Relaxed crystal structures

InSnO2 (R-3m), relaxed in r2SCAN+rVV10:
{"group": "R-3m", "cell": {"a": 3.267, "c": 20.289}, "sites": [["In", "3a", 0, 0, 0], ["Sn", "3b", 0, 0, 0.5], ["O", "6c", 0, 0, 0.3875]]}

Sm2In3Sn3 (Pmmm), relaxed in r2SCAN+rVV10:
{"group": "Pmmm", "cell": {"a": 4.692, "b": 4.737, "c": 9.135}, "sites": [["Sm", "2q", 0, 0, 0.2528], ["In", "1e", 0, 0.5, 0], ["In", "2t", 0.5, 0.5, 0.2472], ["Sn", "1b", 0.5, 0, 0], ["Sn", "1d", 0.5, 0, 0.5], ["Sn", "1g", 0, 0.5, 0.5]]}

Sr3In8Sn3 (Immm), relaxed in r2SCAN+rVV10:
{"group": "Immm", "cell": {"a": 4.925, "b": 11.261, "c": 14.349}, "sites": [["Sr", "2a", 0, 0, 0], ["Sr", "4i", 0, 0, 0.3159], ["In", "8l", 0, 0.2715, 0.148], ["In", "8l", 0, 0.3744, 0.3383], ["Sn", "2d", 0.5, 0, 0.5], ["Sn", "4h", 0, 0.2065, 0.5]]}

ScInSn (Cmcm), relaxed in r2SCAN+rVV10:
{"group": "Cmcm", "cell": {"a": 4.253, "b": 15.372, "c": 4.196}, "sites": [["Sc", "4c", 0, 0.089, 0.25], ["In", "4c", 0, 0.7452, 0.25], ["Sn", "4c", 0, 0.4282, 0.25]]}

Mg2In6Sn (C2/m), relaxed in r2SCAN+rVV10:
{"group": "C2/m", "cell": {"a": 10.636, "b": 4.429, "c": 10.005, "beta": 111.56}, "sites": [["Sn", "2a", 0, 0, 0], ["In", "4i", 0.3301, 0, 0.1128], ["Mg", "4i", 0.6616, 0, 0.2215], ["In", "4i", -0.0045, 0, 0.3317], ["In", "4i", 0.3297, 0, 0.4457]]}

Mg2In6Sn (Fmmm), relaxed in r2SCAN+rVV10:
{"group": "Fmmm", "cell": {"a": 4.61, "b": 13.804, "c": 13.82}, "sites": [["Sn", "4a", 0, 0, 0], ["Mg", "8h", 0, 0.338, 0], ["In", "16m", 0, 0.1705, 0.1608], ["In", "8i", 0, 0, 0.3307]]}

Sr3In7Sn4 (Immm), relaxed in r2SCAN+rVV10:
{"group": "Immm", "cell": {"a": 4.688, "b": 12.015, "c": 14.341}, "sites": [["Sr", "2a", 0, 0, 0], ["Sr", "4i", 0, 0, 0.3084], ["In", "8l", 0, 0.2844, 0.1467], ["Sn", "8l", 0, 0.3732, 0.3465], ["In", "2d", 0.5, 0, 0.5], ["In", "4h", 0, 0.1901, 0.5]]}

Sr3CdIn6Sn4 (Immm), relaxed in r2SCAN+rVV10:
{"group": "Immm", "cell": {"a": 4.732, "b": 11.679, "c": 14.449}, "sites": [["Sr", "2a", 0, 0, 0], ["Sr", "4i", 0, 0, 0.2965], ["In", "8l", 0, 0.2934, 0.1492], ["Sn", "8l", 0, 0.3644, 0.3547], ["Cd", "2d", 0.5, 0, 0.5], ["In", "4h", 0, 0.1686, 0.5]]}
